Relaxed structures: Fm-3m Pd(111) on R-3m B13C2(0001)

4 cells of Pd(111) on 1 of B13C2(0001), with [01-1] along [11-20]; the film is strained by +2.4% and +2.4% in the plane and −2.1% along its normal. The learned potential PET-MAD placed the film on the substrate, for up to three pairs of terminations. DFT then relaxed up to 6 Å on each side of the interface, with the rest of the substrate held and the rest of the film rigid, and the same atoms of each slab alone.

The interface (B39C6Pd24), relaxed in r2SCAN+rVV10:
69
Lattice="5.6441 0 0 -2.822 4.8879 0 0 0 38.4" pbc="T T F"
B -0.815 2.797 7.398
B 0.816 2.796 7.397
B 0.001 4.207 7.409
C -0.001 0.007 8.196
B 0.001 1.542 8.304
B -1.491 4.125 8.31
B 1.492 4.125 8.308
B 2.821 0.084 8.949
B 1.478 2.41 8.936
B 4.166 2.413 8.937
C 2.823 1.639 9.263
B 0 2.2 9.993
B -0.918 3.792 9.996
B 0.917 3.79 9.997
B 2.822 1.654 10.705
B 0 1.054 11.314
B -1.91 4.363 11.313
B 1.911 4.362 11.316
C 2.822 1.629 12.121
B 1.454 0.84 12.397
B 4.19 0.84 12.397
B 2.822 3.209 12.397
B 0 1.679 12.998
B -1.368 4.048 12.998
B 1.368 4.048 12.998
C 0 3.259 13.274
B 0.906 0.523 14.064
B 4.737 0.524 14.076
B 2.823 3.842 14.077
B -0.028 3.244 14.697
B 1.921 1.11 15.341
B 3.746 1.094 15.394
B 2.82 2.698 15.393
C -0.028 3.243 16.147
B 1.354 2.496 16.415
B 0.016 4.813 16.417
B -1.382 2.461 16.487
B 1.341 0.775 16.951
B 4.286 0.763 17.095
B 2.804 3.331 17.094
C 2.804 4.878 17.497
B 2.784 0.577 18.057
B 1.889 2.124 18.054
B 3.614 2.088 18.062
B 0.978 0.574 18.646
Pd 0.992 2.228 19.984
Pd -0.393 4.628 19.979
Pd 2.392 4.621 19.952
Pd 3.874 2.224 20.088
Pd 1.014 0.574 22.267
Pd 3.855 0.557 22.259
Pd -0.368 3.036 22.256
Pd 2.427 3.036 22.259
Pd 2.436 1.396 24.444
Pd -0.392 1.397 24.466
Pd -1.802 3.838 24.465
Pd 1.018 3.837 24.465
Pd 1.006 2.213 26.642
Pd 3.829 2.213 26.642
Pd -0.405 4.657 26.642
Pd 2.417 4.657 26.642
Pd 1.008 0.583 28.816
Pd 3.83 0.583 28.816
Pd -0.403 3.027 28.816
Pd 2.419 3.027 28.816
Pd -0.404 1.401 31.017
Pd 2.418 1.401 31.017
Pd -1.815 3.845 31.017
Pd 1.007 3.845 31.017

The strained slab of Fm-3m Pd(111) alone (Pd24), relaxed in r2SCAN+rVV10:
24
Lattice="5.6441 0 0 -2.822 4.8879 0 0 0 24" pbc="T T F"
Pd 1.014 2.21 6.539
Pd 3.836 2.212 6.54
Pd -0.399 4.657 6.54
Pd 2.423 4.654 6.541
Pd 1.007 0.58 8.741
Pd 3.83 0.581 8.742
Pd -0.404 3.024 8.74
Pd 2.417 3.024 8.742
Pd -0.404 1.394 10.912
Pd 2.417 1.395 10.913
Pd -1.816 3.838 10.912
Pd 1.005 3.838 10.912
Pd 1.008 2.209 13.086
Pd 3.83 2.209 13.086
Pd -0.403 4.653 13.086
Pd 2.419 4.653 13.086
Pd 1.01 0.58 15.26
Pd 3.832 0.58 15.26
Pd -0.401 3.024 15.26
Pd 2.421 3.024 15.26
Pd -0.402 1.397 17.461
Pd 2.42 1.397 17.461
Pd -1.813 3.841 17.461
Pd 1.009 3.841 17.461

The interface (B39C6Pd24), relaxed in r2SCAN+rVV10:
69
Lattice="5.6441 0 0 -2.822 4.8879 0 0 0 38.4" pbc="T T F"
C 2.825 4.881 7.511
B 0.002 1.476 7.831
B -1.534 4.137 7.823
B 1.543 4.139 7.832
B 2.824 0.022 8.288
C 2.826 1.62 8.305
B 1.439 2.423 8.292
B 4.212 2.425 8.285
B -0.001 2.237 9.343
B -0.881 3.76 9.341
B 0.88 3.76 9.343
B 2.814 1.642 9.775
B 0.001 1.02 10.574
B -1.933 4.378 10.572
B 1.938 4.378 10.573
C 2.821 1.63 11.241
B 1.454 0.84 11.616
B 4.19 0.84 11.616
B 2.822 3.209 11.616
B 0 1.679 12.217
B -1.368 4.048 12.217
B 1.368 4.048 12.217
C 0 3.259 12.493
B 0.893 0.515 13.285
B 4.751 0.515 13.285
B 2.822 3.857 13.285
B 0 3.259 13.93
B 1.905 1.101 14.599
B 3.736 1.101 14.598
B 2.821 2.687 14.598
C 0 3.259 15.364
B -1.368 2.469 15.633
B 1.367 2.469 15.635
B 0 4.838 15.633
B 1.346 0.777 16.299
B 4.299 0.777 16.298
B 2.822 3.334 16.299
C 0 0 16.792
B 2.823 0.608 17.273
B 1.94 2.139 17.273
B 3.707 2.14 17.273
B -0.001 0 18.344
B -0.873 2.75 18.407
B 0.878 2.752 18.416
B 0.004 4.269 18.407
Pd 2.816 1.633 19.678
Pd -0.004 1.55 19.925
Pd -1.476 4.11 19.92
Pd 1.477 4.116 19.925
Pd 2.83 0.012 22.142
Pd 1.438 2.428 22.136
Pd 4.226 2.431 22.142
Pd -2.816 4.884 22.179
Pd 0.013 3.25 24.33
Pd 1.425 0.81 24.361
Pd 4.238 0.811 24.364
Pd 2.832 3.248 24.361
Pd 0.009 1.623 26.54
Pd 2.831 1.623 26.54
Pd -1.402 4.067 26.54
Pd 1.42 4.067 26.54
Pd -1.4 2.438 28.713
Pd 1.422 2.438 28.713
Pd -2.811 4.882 28.713
Pd 0.011 4.882 28.713
Pd 1.421 0.811 30.914
Pd 4.243 0.811 30.914
Pd 0.01 3.255 30.914
Pd 2.832 3.255 30.914

The interface (B39C6Pd24), relaxed in r2SCAN+rVV10:
69
Lattice="5.6441 0 0 -2.822 4.8879 0 0 0 38.4" pbc="T T F"
B -1.826 4.305 7.324
B -1.056 2.873 7.788
B 0.608 2.909 7.849
B -0.195 4.368 7.783
C 5.623 0.011 8.308
B -0.121 1.576 8.661
B 1.394 4.205 8.664
B -1.551 4.153 9.029
B 1.381 2.46 9.293
B 2.794 0.115 9.45
B 4.121 2.409 9.45
C 2.718 1.69 9.692
B -0.035 2.196 10.412
B 0.902 3.821 10.413
B -0.895 3.775 10.515
B 2.723 1.7 11.136
B 0 1.031 11.76
B -1.929 4.372 11.76
B 1.929 4.372 11.76
C 2.822 1.629 12.552
B 1.454 0.84 12.828
B 4.19 0.84 12.828
B 2.822 3.209 12.828
B 0 1.679 13.429
B -1.368 4.048 13.429
B 1.368 4.048 13.429
C 0 3.259 13.705
B 0.901 0.525 14.507
B 4.734 0.526 14.498
B 2.818 3.845 14.507
B 0.021 3.247 15.129
B 1.91 1.102 15.813
B 3.725 1.108 15.777
B 2.823 2.684 15.813
C 0.022 3.247 16.573
B -1.351 2.478 16.854
B 1.374 2.466 16.91
B 0.001 4.82 16.854
B 4.327 0.761 17.439
B 1.353 0.763 17.499
B 2.838 3.335 17.499
C 0.002 0 17.719
B 2.865 0.583 18.456
B 1.963 2.126 18.543
B 3.749 2.116 18.455
Pd 4.747 0.524 19.766
Pd 0.463 2.999 19.974
Pd 1.818 0.527 20.236
Pd 3.281 3.059 20.233
Pd 0.33 1.434 22.296
Pd 1.754 3.9 22.294
Pd 3.208 1.416 22.354
Pd -1.016 3.854 22.387
Pd -1.084 2.257 24.546
Pd 1.733 2.269 24.513
Pd -2.503 4.714 24.509
Pd 0.334 4.714 24.545
Pd 1.719 0.647 26.708
Pd 4.541 0.647 26.708
Pd 0.308 3.091 26.708
Pd 3.13 3.091 26.708
Pd 0.31 1.462 28.882
Pd 3.132 1.462 28.882
Pd -1.101 3.906 28.882
Pd 1.721 3.906 28.882
Pd -1.102 2.279 31.083
Pd 1.72 2.279 31.083
Pd -2.513 4.723 31.083
Pd 0.309 4.723 31.083
